Relaxed structures from a DFT study of Ga on Mg's site in MgO (Fm-3m)

They can include metastable forms and reference structures, such as a clean host or a free molecule. Learned potentials proposed many of the starting structures, and made any amorphous part.

A periodic cell (GaMg79O80, charge +1), relaxed in HSE06:
160
Lattice="4.2019 8.4039 -8.4039 8.4039 8.4039 4.2019 8.4039 -8.4039 4.2019" pbc="T T T"
Mg 4.199 6.306 -6.301
O 6.302 6.297 -6.312
Mg 8.405 6.306 -6.3
Mg 6.301 8.408 -6.302
O 8.403 8.404 -6.301
Mg 8.399 10.505 -6.303
O 8.393 2.101 -4.21
Mg 10.506 2.101 -4.202
O 2.103 4.202 -4.202
Mg 4.2 4.204 -4.199
O 6.302 4.193 -4.208
Mg 8.405 4.205 -4.199
O 10.503 4.202 -4.204
O 4.201 6.303 -4.201
Mg 6.302 6.305 -4.199
O 8.402 6.303 -4.203
Mg 10.502 6.301 -4.202
O 6.299 8.405 -4.201
Mg 8.399 8.403 -4.201
O 10.511 8.414 -4.201
Mg 12.589 8.388 -4.201
O 8.398 10.505 -4.199
Mg 10.478 10.505 -4.201
O 10.511 12.597 -4.201
Mg 12.589 12.622 -4.201
O 14.706 10.505 -2.178
Mg 6.302 -0.001 -2.097
O 8.403 0.002 -2.1
Mg 10.504 -0.001 -2.104
O 12.604 0 -2.101
O 2.103 2.101 -2.102
Mg 4.201 2.101 -2.096
O 6.304 2.101 -2.096
Mg 8.403 2.101 -2.1
O 10.502 2.101 -2.105
Mg 12.606 2.101 -2.105
O 14.703 2.101 -2.098
O 4.202 4.203 -2.1
Mg 6.302 4.203 -2.097
O 8.403 4.201 -2.1
Mg 10.504 4.203 -2.104
O 12.604 4.203 -2.101
Mg 14.705 4.199 -2.1
O 16.807 4.203 -2.099
O 6.301 6.303 -2.099
Mg 8.403 6.303 -2.1
O 10.505 6.303 -2.102
Mg 12.603 6.3 -2.099
O 14.705 6.31 -2.11
Mg 16.808 6.3 -2.098
Mg 6.304 8.402 -2.102
O 8.403 8.406 -2.1
Mg 10.502 8.402 -2.098
O 12.611 8.409 -2.106
Mg 14.706 8.388 -2.085
Mg 8.403 10.505 -2.1
O 10.512 10.505 -2.11
Mg 12.59 10.505 -2.085
Mg 16.823 10.505 -2.085
Mg 10.502 12.609 -2.098
O 12.611 12.601 -2.106
Mg 14.706 12.622 -2.085
Mg 6.304 -2.098 0.001
O 8.404 -2.101 0.002
Mg 10.504 -2.103 -0.002
O 2.1 0.003 0.001
Mg 4.202 0.004 0.001
O 6.303 0.001 0.004
Mg 8.401 -0.002 -0.001
O 10.504 0.01 0.008
Mg 12.606 -0.001 -0.002
Mg 2.1 2.101 0.001
O 4.203 2.101 0.004
Mg 6.3 2.101 0.001
O 8.413 2.101 0.009
Mg 10.504 2.101 -0.025
O 12.593 2.101 0.008
Mg 14.706 2.101 -0.002
Mg 4.202 4.199 0.001
O 6.303 4.202 0.004
Mg 8.401 4.205 -0.001
O 10.504 4.193 0.007
Mg 12.606 4.204 -0.002
O 14.703 4.202 0.001
Mg 16.803 4.203 0.001
Mg 6.304 6.301 0.001
O 8.404 6.303 0.002
Mg 10.504 6.305 -0.002
O 12.605 6.303 0.001
Mg 14.706 6.301 0.003
O 16.806 6.303 -0.001
Mg 18.906 6.305 0
Mg 8.407 8.403 0
O 10.507 8.405 0
Mg 12.603 8.402 0.003
O 14.706 8.414 -0.006
Mg 16.809 8.402 0.003
O 18.907 8.405 -0.003
Mg 10.504 10.505 0.003
O 12.617 10.505 -0.007
Mg 14.706 10.505 0.026
Mg 6.305 -4.2 2.103
O 8.403 -4.201 2.1
Mg 10.505 -4.205 2.101
O 6.302 -2.101 2.102
Mg 8.402 -2.103 2.099
O 10.505 -2.094 2.111
Mg 12.607 -2.103 2.1
Mg 6.299 -0.002 2.1
O 8.409 0.006 2.107
Mg 10.504 -0.016 2.086
O 12.599 0.006 2.107
O 6.309 2.101 2.113
Mg 8.387 2.101 2.086
Mg 12.62 2.101 2.086
O 14.698 2.101 2.112
Mg 6.299 4.204 2.1
O 8.409 4.197 2.107
Mg 10.504 4.219 2.086
O 12.599 4.197 2.107
Mg 14.708 4.205 2.1
O 16.807 4.201 2.102
O 6.302 6.303 2.102
Mg 8.402 6.306 2.099
O 10.505 6.296 2.111
Mg 12.607 6.306 2.1
O 14.705 6.303 2.103
Mg 16.807 6.303 2.102
O 18.909 6.303 2.1
O 8.403 8.404 2.1
Mg 10.505 8.408 2.101
O 12.606 8.404 2.102
O 10.504 2.101 2.179
Mg 8.402 -8.4 4.202
O 8.401 -6.302 4.199
Mg 8.402 -4.205 4.202
O 10.504 -4.204 4.203
O 8.413 -2.094 4.202
Mg 10.504 -2.127 4.203
O 12.596 -2.094 4.203
Mg 12.621 -0.016 4.203
O 14.699 0.01 4.202
O 10.504 0.077 4.202
O 8.481 2.101 4.203
Ga 10.504 2.101 4.202
O 12.527 2.101 4.202
Mg 14.732 2.101 4.202
O 16.812 2.101 4.2
O 10.504 4.125 4.202
Mg 12.621 4.219 4.203
O 14.699 4.193 4.202
Mg 16.81 4.203 4.202
O 8.413 6.296 4.202
Mg 10.504 6.33 4.203
O 12.595 6.297 4.203
O 12.599 0.006 6.298
Mg 14.709 -0.002 6.305
O 14.699 2.101 6.292
Mg 16.811 2.101 6.304
O 12.599 4.197 6.298

A periodic cell (GaMg79O80, charge -1), relaxed in HSE06:
160
Lattice="4.2019 8.4039 -8.4039 8.4039 8.4039 4.2019 8.4039 -8.4039 4.2019" pbc="T T T"
O 8.403 4.204 -6.301
Mg 4.205 6.304 -6.306
O 6.301 6.329 -6.281
Mg 6.301 8.409 -6.293
O 8.4 8.407 -6.303
Mg 12.596 0.005 -4.202
O 8.42 2.101 -4.176
Mg 10.501 2.101 -4.2
O 12.608 2.101 -4.196
Mg 4.205 4.199 -4.201
O 6.299 4.223 -4.175
Mg 8.396 4.199 -4.201
O 10.499 4.201 -4.201
Mg 12.596 4.198 -4.202
O 4.201 6.303 -4.201
Mg 6.299 6.305 -4.197
O 8.4 6.299 -4.2
Mg 10.5 6.301 -4.204
O 12.584 6.277 -4.202
O 6.303 8.405 -4.196
Mg 8.397 8.394 -4.201
O 10.479 8.383 -4.204
O 8.394 10.505 -4.207
Mg 10.445 10.505 -4.205
O 12.399 10.505 -4.203
O 10.479 12.627 -4.204
O 12.584 14.733 -4.202
O 8.403 -0.003 -2.1
Mg 10.504 -0.01 -2.106
O 12.606 0.004 -2.104
O 2.095 2.101 -2.097
Mg 4.193 2.101 -2.097
O 6.296 2.101 -2.09
Mg 8.403 2.101 -2.1
O 10.51 2.101 -2.11
Mg 12.613 2.101 -2.103
O 14.711 2.101 -2.103
O 4.2 4.199 -2.097
Mg 6.302 4.212 -2.094
O 8.403 4.205 -2.1
Mg 10.504 4.212 -2.106
O 12.606 4.199 -2.104
Mg 14.705 4.198 -2.091
O 16.803 4.199 -2.101
O 6.303 6.307 -2.097
Mg 8.403 6.303 -2.1
O 10.503 6.307 -2.103
Mg 12.609 6.302 -2.104
O 14.705 6.277 -2.079
O 8.403 8.401 -2.1
Mg 10.504 8.408 -2.108
O 12.603 8.402 -2.1
Mg 14.705 8.408 -2.104
O 16.807 8.403 -2.099
Mg 8.403 10.505 -2.1
O 10.479 10.505 -2.084
Mg 12.609 10.505 -2.105
Mg 10.504 12.603 -2.108
O 12.603 12.608 -2.1
Mg 14.705 12.603 -2.104
O 14.703 10.505 -1.892
Mg 10.508 2.101 -0.059
Mg 6.306 -2.099 0.004
O 8.406 -2.097 0
Mg 10.507 -2.103 -0.004
O 2.1 0.016 0.001
Mg 4.21 0.005 0.002
O 6.307 0.001 0
Mg 8.41 0.004 0
O 10.507 -0.02 -0.025
Mg 12.601 0.003 0.001
Mg 2.1 2.101 0.001
O 4.198 2.101 -0.005
Mg 6.305 2.101 -0.001
O 8.386 2.101 -0.024
O 12.629 2.101 -0.023
Mg 14.707 2.101 0.004
Mg 4.21 4.198 0.002
O 6.307 4.201 0
Mg 8.41 4.199 0
O 10.507 4.223 -0.025
Mg 12.601 4.199 0.001
O 14.706 4.201 0.006
Mg 16.801 4.212 0.001
Mg 6.306 6.301 0.004
O 8.406 6.299 0
Mg 10.507 6.305 -0.004
O 12.605 6.303 0.001
Mg 14.703 6.301 0.005
O 16.804 6.307 0.001
Mg 18.904 6.305 -0.003
Mg 8.409 8.394 0.001
O 10.504 8.405 -0.004
Mg 12.609 8.407 0.001
O 14.703 8.383 0.027
Mg 16.799 8.408 0.001
O 18.903 8.405 0.001
Mg 10.503 10.505 -0.002
O 12.581 10.505 0.025
O 10.504 12.605 -0.004
Mg 14.702 10.505 0.061
O 10.505 2.101 1.895
Mg 6.302 -4.205 2.098
O 8.407 -4.205 2.103
Mg 10.505 -4.206 2.092
Mg 4.197 -2.1 2.098
O 6.302 -2.101 2.102
Mg 8.407 -2.102 2.106
O 10.505 -2.127 2.081
Mg 12.601 -2.102 2.106
Mg 6.302 0.003 2.105
O 8.403 -0.001 2.1
Mg 10.505 0.003 2.106
O 12.606 -0.001 2.101
Mg 14.707 0.004 2.109
Mg 4.198 2.101 2.094
O 6.278 2.101 2.078
Mg 8.408 2.101 2.105
Mg 12.602 2.101 2.108
O 14.731 2.101 2.085
Mg 6.302 4.2 2.105
O 8.403 4.204 2.1
Mg 10.505 4.2 2.105
O 12.606 4.204 2.101
Mg 14.707 4.199 2.109
O 16.807 4.205 2.102
O 6.302 6.303 2.102
Mg 8.407 6.304 2.105
O 10.505 6.329 2.081
Mg 12.601 6.304 2.106
O 14.707 6.299 2.105
Mg 16.807 6.303 2.102
O 18.907 6.299 2.099
O 8.407 8.408 2.103
Mg 10.505 8.409 2.092
O 12.604 8.407 2.105
Mg 14.706 8.394 2.108
O 10.504 -4.217 4.203
Mg 10.504 -2.163 4.203
O 12.626 -2.127 4.203
O 10.503 -0.209 4.202
Mg 8.407 0.003 4.202
Mg 12.601 0.004 4.203
O 14.732 -0.021 4.205
Ga 10.503 2.101 4.202
O 12.814 2.101 4.204
Mg 14.766 2.101 4.207
O 16.817 2.101 4.208
Mg 8.407 4.2 4.202
Mg 12.601 4.199 4.203
O 14.732 4.223 4.205
Mg 16.813 4.212 4.203
O 10.503 4.41 4.202
O 12.626 6.329 4.203
Mg 10.504 6.365 4.203
Mg 12.601 -2.102 6.3
Mg 14.706 0.003 6.3
Mg 12.599 2.101 6.3
O 14.73 2.101 6.328
Mg 16.81 2.101 6.312

A periodic cell (GaMg79O80, charge +1), relaxed in DD-r2SCAN (33.3% exact exchange):
160
Lattice="4.1658 8.3316 -8.3316 8.3316 8.3316 4.1658 8.3316 -8.3316 4.1658" pbc="T T T"
O 6.247 6.242 -6.257
Mg 4.162 6.252 -6.246
Mg 8.332 6.252 -6.245
Mg 6.247 8.335 -6.247
O 8.33 8.331 -6.247
Mg 8.326 10.415 -6.248
Mg 12.496 0.003 -4.166
O 8.321 2.083 -4.173
Mg 10.416 2.083 -4.165
O 2.085 4.166 -4.165
Mg 4.163 4.168 -4.162
O 6.248 4.157 -4.172
Mg 8.332 4.168 -4.163
O 10.412 4.166 -4.168
Mg 12.496 4.163 -4.166
O 4.165 6.249 -4.165
O 8.329 6.249 -4.166
Mg 10.411 6.247 -4.165
Mg 6.247 6.251 -4.163
O 6.245 8.332 -4.164
Mg 8.327 8.331 -4.165
O 10.42 8.341 -4.165
Mg 12.48 8.316 -4.165
O 8.326 10.414 -4.163
Mg 10.39 10.415 -4.165
O 10.42 12.488 -4.164
Mg 12.48 12.514 -4.165
O 14.579 10.415 -2.161
Mg 6.248 -0.001 -2.079
O 8.33 0.001 -2.082
Mg 10.413 -0.001 -2.085
O 12.495 0 -2.082
O 2.085 2.083 -2.084
Mg 4.164 2.083 -2.078
O 6.249 2.083 -2.078
Mg 8.33 2.083 -2.082
O 10.411 2.083 -2.086
Mg 12.497 2.083 -2.086
O 14.576 2.083 -2.08
O 4.166 4.166 -2.082
Mg 6.248 4.167 -2.079
O 8.33 4.165 -2.082
Mg 10.413 4.167 -2.085
O 12.495 4.166 -2.082
Mg 14.578 4.163 -2.081
O 16.662 4.166 -2.081
O 6.246 6.249 -2.081
Mg 8.33 6.249 -2.082
O 10.414 6.249 -2.083
Mg 12.494 6.246 -2.08
Mg 16.664 6.246 -2.08
O 14.578 6.256 -2.091
Mg 6.25 8.329 -2.084
O 8.33 8.333 -2.082
Mg 10.411 8.329 -2.08
O 12.502 8.337 -2.088
Mg 14.579 8.316 -2.066
Mg 8.33 10.415 -2.082
O 10.422 10.415 -2.091
Mg 12.481 10.415 -2.066
Mg 16.678 10.415 -2.066
Mg 10.411 12.5 -2.08
O 12.502 12.492 -2.088
Mg 14.579 12.514 -2.066
Mg 6.249 -2.081 0.001
O 8.331 -2.083 0.002
Mg 10.413 -2.085 -0.001
O 2.082 0.002 0.001
Mg 4.165 0.003 0.002
O 6.248 0 0.004
Mg 8.328 -0.002 -0.001
O 10.413 0.009 0.008
Mg 12.498 -0.002 -0.002
Mg 2.082 2.083 0.001
O 4.167 2.083 0.004
Mg 6.245 2.083 0.001
O 8.34 2.083 0.009
Mg 10.413 2.083 -0.022
O 12.485 2.083 0.008
Mg 14.579 2.083 -0.001
Mg 4.165 4.163 0.002
O 6.248 4.166 0.004
Mg 8.328 4.168 -0.001
O 10.413 4.157 0.008
Mg 12.498 4.168 -0.002
O 14.576 4.166 0.002
Mg 16.659 4.167 0.001
Mg 6.25 6.247 0.001
O 8.331 6.249 0.002
O 12.496 6.249 0.001
Mg 14.579 6.247 0.003
O 16.661 6.249 0
Mg 10.413 6.251 -0.001
Mg 18.743 6.251 0.001
Mg 8.334 8.331 0.001
O 10.416 8.332 0
Mg 12.494 8.33 0.004
O 14.579 8.341 -0.006
Mg 16.664 8.329 0.003
O 18.744 8.332 -0.002
Mg 10.413 10.415 0.003
O 12.507 10.415 -0.006
Mg 14.579 10.415 0.024
Mg 6.25 -4.164 2.085
O 8.331 -4.165 2.083
Mg 10.414 -4.169 2.084
O 6.247 -2.083 2.084
Mg 8.329 -2.086 2.082
O 10.414 -2.076 2.093
Mg 12.498 -2.086 2.082
Mg 6.245 -0.002 2.082
O 8.336 0.005 2.09
Mg 10.413 -0.016 2.068
O 12.49 0.005 2.09
O 6.255 2.083 2.095
Mg 8.314 2.083 2.068
Mg 12.511 2.083 2.068
O 14.571 2.083 2.094
Mg 6.245 4.168 2.082
O 8.336 4.161 2.09
Mg 10.413 4.182 2.068
O 12.49 4.161 2.09
Mg 14.581 4.168 2.082
O 16.662 4.165 2.084
O 6.247 6.249 2.084
O 10.414 6.242 2.093
O 14.578 6.249 2.085
Mg 16.662 6.249 2.084
O 18.746 6.249 2.083
Mg 8.329 6.252 2.082
Mg 12.498 6.252 2.082
O 8.331 8.331 2.083
Mg 10.414 8.335 2.084
O 12.497 8.331 2.084
O 10.413 2.083 2.163
O 8.328 -6.249 4.164
O 10.413 -4.168 4.167
O 8.339 -2.076 4.166
Mg 10.413 -2.106 4.167
O 12.487 -2.076 4.167
Mg 12.512 -0.016 4.167
O 14.572 0.009 4.167
O 10.413 0.079 4.167
O 8.409 2.083 4.167
Ga 10.413 2.083 4.167
O 12.417 2.083 4.167
Mg 14.602 2.083 4.167
O 16.666 2.083 4.165
O 10.413 4.088 4.167
Mg 12.512 4.182 4.167
O 14.572 4.157 4.167
Mg 16.665 4.167 4.167
O 8.34 6.242 4.166
O 12.487 6.242 4.167
Mg 10.413 6.272 4.167
O 12.491 0.005 6.244
O 14.572 2.083 6.239
O 12.49 4.161 6.244
Mg 14.582 -0.002 6.251
Mg 16.666 2.083 6.25

A periodic cell (GaMg79O80, charge -1), relaxed in DD-r2SCAN (33.3% exact exchange):
160
Lattice="4.1658 8.3316 -8.3316 8.3316 8.3316 4.1658 8.3316 -8.3316 4.1658" pbc="T T T"
Mg 4.169 6.25 -6.252
O 8.331 4.167 -6.247
O 6.247 6.275 -6.227
Mg 6.247 8.336 -6.239
O 8.327 8.335 -6.249
O 8.327 12.494 -6.249
Mg 12.488 0.005 -4.166
Mg 10.411 2.083 -4.165
O 12.5 2.083 -4.16
Mg 4.169 4.163 -4.165
Mg 8.323 4.162 -4.165
O 10.409 4.164 -4.165
Mg 12.488 4.161 -4.166
O 4.165 6.249 -4.165
O 8.328 6.245 -4.165
Mg 10.409 6.246 -4.169
O 12.476 6.222 -4.166
Mg 6.245 6.251 -4.161
O 6.248 8.333 -4.16
Mg 8.324 8.322 -4.165
O 10.388 8.311 -4.168
O 8.32 10.415 -4.171
Mg 10.353 10.415 -4.169
O 12.288 10.415 -4.167
O 10.388 12.518 -4.168
O 12.476 14.607 -4.166
O 8.348 2.083 -4.14
O 6.246 4.187 -4.139
Mg 6.248 -0.01 -2.076
O 8.331 -0.003 -2.082
Mg 10.414 -0.01 -2.089
O 12.497 0.003 -2.086
O 2.077 2.083 -2.079
Mg 4.157 2.083 -2.079
O 6.243 2.083 -2.071
Mg 8.331 2.083 -2.082
O 10.42 2.083 -2.093
Mg 12.505 2.083 -2.086
O 14.585 2.083 -2.086
O 4.165 4.162 -2.079
Mg 6.248 4.176 -2.076
O 8.331 4.169 -2.082
Mg 10.414 4.175 -2.089
O 12.498 4.162 -2.086
Mg 14.579 4.161 -2.073
Mg 8.331 6.249 -2.082
Mg 12.501 6.248 -2.087
O 14.579 6.222 -2.062
O 6.249 6.253 -2.079
O 10.413 6.253 -2.086
O 8.331 8.329 -2.082
Mg 10.414 8.335 -2.09
O 12.495 8.33 -2.082
Mg 14.579 8.334 -2.086
O 16.663 8.33 -2.081
Mg 8.331 10.415 -2.083
O 10.389 10.415 -2.066
Mg 12.5 10.415 -2.087
Mg 10.414 12.494 -2.09
O 12.495 12.499 -2.082
Mg 14.579 12.495 -2.086
O 14.577 10.415 -1.871
Mg 10.418 2.083 -0.06
Mg 6.253 -2.081 0.004
O 8.334 -2.079 0
Mg 10.417 -2.085 -0.004
O 2.082 0.016 0.001
Mg 4.174 0.005 0.002
O 6.253 0.001 0
Mg 8.338 0.003 0
O 10.416 -0.02 -0.025
Mg 12.493 0.003 0
Mg 2.082 2.083 0.001
O 4.162 2.083 -0.004
Mg 6.251 2.083 0
O 8.314 2.083 -0.024
O 12.52 2.083 -0.024
Mg 14.581 2.083 0.003
Mg 4.174 4.161 0.002
O 6.253 4.165 0
Mg 8.338 4.162 0
O 10.416 4.186 -0.025
Mg 12.493 4.163 0
O 14.58 4.165 0.005
Mg 16.656 4.176 0.001
Mg 6.253 6.247 0.004
O 8.334 6.245 0
O 12.497 6.249 0
Mg 14.576 6.247 0.005
Mg 10.417 6.251 -0.004
O 16.659 6.253 0.001
Mg 18.741 6.251 -0.003
Mg 8.338 8.322 0
O 10.414 8.333 -0.004
Mg 12.501 8.334 0.001
O 14.577 8.311 0.027
Mg 16.655 8.335 0.001
O 18.741 8.333 0.001
Mg 10.413 10.414 -0.002
O 12.473 10.415 0.025
O 10.414 12.496 -0.004
Mg 14.576 10.415 0.062
O 10.415 2.083 1.874
Mg 6.248 -4.169 2.08
O 8.335 -4.169 2.084
Mg 10.415 -4.171 2.074
Mg 4.161 -2.082 2.08
O 6.248 -2.083 2.083
Mg 8.335 -2.084 2.087
O 10.415 -2.109 2.062
Mg 12.493 -2.084 2.088
Mg 6.248 0.003 2.087
O 8.331 -0.002 2.082
Mg 10.415 0.002 2.087
O 12.498 -0.002 2.083
Mg 14.58 0.004 2.091
Mg 4.162 2.083 2.076
O 6.224 2.083 2.06
Mg 8.336 2.083 2.086
Mg 12.494 2.083 2.089
O 14.605 2.083 2.067
Mg 6.248 4.163 2.087
O 8.331 4.168 2.082
Mg 10.415 4.164 2.087
O 12.498 4.168 2.083
Mg 14.58 4.162 2.091
O 16.663 4.169 2.083
O 6.248 6.249 2.083
Mg 8.335 6.25 2.087
Mg 12.493 6.25 2.088
O 14.58 6.245 2.087
Mg 16.663 6.249 2.083
O 18.745 6.245 2.08
O 10.415 6.275 2.062
O 8.335 8.335 2.084
Mg 10.415 8.336 2.074
O 12.496 8.335 2.087
O 10.414 -4.182 4.166
Mg 10.414 -2.146 4.166
O 12.518 -2.109 4.167
O 10.413 -0.212 4.166
Mg 8.335 0.002 4.165
Mg 12.493 0.003 4.167
O 14.606 -0.021 4.169
Ga 10.413 2.083 4.166
O 12.708 2.083 4.167
Mg 14.642 2.083 4.17
O 16.674 2.083 4.172
Mg 8.334 4.164 4.165
Mg 12.493 4.163 4.167
O 14.606 4.187 4.169
Mg 16.669 4.176 4.166
O 10.413 4.377 4.166
Mg 10.414 6.312 4.166
O 12.518 6.275 4.167
Mg 12.492 -2.084 6.245
Mg 14.58 0.003 6.245
Mg 12.491 2.083 6.246
O 14.604 2.083 6.273
Mg 16.666 2.083 6.257

A periodic cell (GaMg79O80, charge +1), relaxed in r2SCAN:
160
Lattice="4.2038 8.4076 -8.4076 8.4076 8.4076 4.2038 8.4076 -8.4076 4.2038" pbc="T T T"
Mg 4.2 6.309 -6.303
O 6.304 6.299 -6.314
Mg 8.408 6.309 -6.303
Mg 6.304 8.411 -6.304
O 8.406 8.407 -6.303
Mg 8.402 10.51 -6.305
Mg 12.61 0.004 -4.204
O 8.397 2.102 -4.211
Mg 10.511 2.102 -4.203
O 2.104 4.204 -4.203
Mg 4.201 4.206 -4.2
O 6.305 4.195 -4.21
Mg 8.408 4.206 -4.201
O 10.508 4.204 -4.206
Mg 12.61 4.2 -4.204
O 4.203 6.306 -4.203
Mg 6.304 6.308 -4.201
O 8.405 6.306 -4.204
Mg 10.506 6.304 -4.203
O 6.301 8.408 -4.202
Mg 8.403 8.407 -4.203
O 10.515 8.417 -4.203
Mg 12.594 8.391 -4.203
O 8.402 10.51 -4.201
Mg 10.483 10.51 -4.203
O 10.515 12.602 -4.202
Mg 12.594 12.628 -4.203
O 14.712 10.51 -2.175
Mg 6.305 -0.001 -2.097
O 8.406 0.001 -2.101
Mg 10.508 -0.001 -2.104
O 12.609 0 -2.101
O 2.104 2.102 -2.103
Mg 4.202 2.102 -2.097
O 6.307 2.102 -2.096
Mg 8.406 2.102 -2.101
O 10.506 2.102 -2.105
Mg 12.611 2.102 -2.105
O 14.709 2.102 -2.099
O 4.204 4.204 -2.101
Mg 6.305 4.205 -2.097
O 8.406 4.203 -2.101
Mg 10.508 4.205 -2.104
O 12.609 4.204 -2.101
Mg 14.711 4.2 -2.1
O 16.814 4.204 -2.1
O 6.303 6.306 -2.1
Mg 8.406 6.306 -2.101
O 10.51 6.306 -2.102
Mg 12.608 6.303 -2.099
O 14.712 6.313 -2.11
Mg 16.815 6.303 -2.099
Mg 6.307 8.405 -2.103
O 8.406 8.409 -2.101
Mg 10.506 8.405 -2.099
O 12.616 8.413 -2.107
Mg 14.712 8.391 -2.085
Mg 8.406 10.51 -2.101
O 10.516 10.51 -2.111
Mg 12.595 10.51 -2.085
Mg 16.83 10.51 -2.086
Mg 10.506 12.614 -2.099
O 12.616 12.606 -2.107
Mg 14.712 12.628 -2.085
Mg 6.307 -2.1 0.001
O 8.408 -2.102 0.002
Mg 10.508 -2.104 -0.001
O 2.101 0.003 0.001
Mg 4.203 0.004 0.002
O 6.305 0 0.004
Mg 8.404 -0.002 -0.001
O 10.508 0.009 0.008
Mg 12.612 -0.002 -0.002
Mg 2.101 2.102 0.001
O 4.205 2.102 0.004
Mg 6.302 2.102 0.001
O 8.416 2.102 0.009
Mg 10.508 2.102 -0.024
O 12.599 2.102 0.008
Mg 14.712 2.102 -0.001
Mg 4.203 4.2 0.002
O 6.305 4.204 0.004
Mg 8.404 4.206 -0.001
O 10.508 4.195 0.008
Mg 12.612 4.206 -0.002
O 14.709 4.204 0.002
Mg 16.81 4.205 0.001
Mg 6.307 6.304 0.001
O 8.408 6.306 0.002
Mg 10.508 6.308 -0.001
O 12.61 6.306 0.001
Mg 14.712 6.304 0.003
O 16.813 6.306 0
Mg 18.914 6.308 0.001
Mg 8.41 8.407 0.001
O 10.511 8.408 0
Mg 12.609 8.406 0.004
O 14.712 8.417 -0.006
Mg 16.816 8.405 0.003
O 18.915 8.408 -0.002
Mg 10.508 10.51 0.003
O 12.621 10.51 -0.006
Mg 14.712 10.51 0.026
Mg 6.307 -4.202 2.104
O 8.407 -4.203 2.102
Mg 10.509 -4.207 2.102
O 6.304 -2.102 2.103
Mg 8.405 -2.105 2.101
O 10.509 -2.095 2.112
Mg 12.612 -2.105 2.101
Mg 6.302 -0.002 2.101
O 8.412 0.005 2.109
Mg 10.508 -0.016 2.087
O 12.604 0.005 2.109
O 6.311 2.102 2.114
Mg 8.39 2.102 2.088
Mg 12.625 2.102 2.087
O 14.704 2.102 2.113
Mg 6.302 4.206 2.101
O 8.412 4.199 2.109
Mg 10.508 4.22 2.087
O 12.604 4.199 2.109
Mg 14.714 4.206 2.101
O 16.814 4.203 2.103
O 6.304 6.306 2.103
Mg 8.405 6.309 2.101
O 10.509 6.299 2.112
Mg 12.612 6.309 2.101
O 14.711 6.306 2.104
Mg 16.814 6.306 2.103
O 18.917 6.306 2.102
O 8.407 8.407 2.102
Mg 10.509 8.411 2.102
O 12.611 8.407 2.103
O 10.508 2.102 2.178
O 8.404 -6.306 4.202
O 10.508 -4.206 4.205
O 8.416 -2.095 4.204
Mg 10.508 -2.127 4.205
O 12.601 -2.095 4.205
Mg 12.626 -0.016 4.205
O 14.705 0.009 4.205
O 10.508 0.074 4.205
O 8.481 2.102 4.205
Ga 10.508 2.102 4.205
O 12.536 2.102 4.205
Mg 14.737 2.102 4.205
O 16.819 2.102 4.203
O 10.508 4.13 4.205
Mg 12.626 4.22 4.205
O 14.705 4.195 4.205
Mg 16.817 4.205 4.205
O 8.416 6.299 4.204
Mg 10.508 6.332 4.205
O 12.601 6.299 4.205
O 12.604 0.005 6.301
Mg 14.715 -0.002 6.308
O 14.705 2.102 6.295
Mg 16.818 2.102 6.307
O 12.604 4.199 6.301
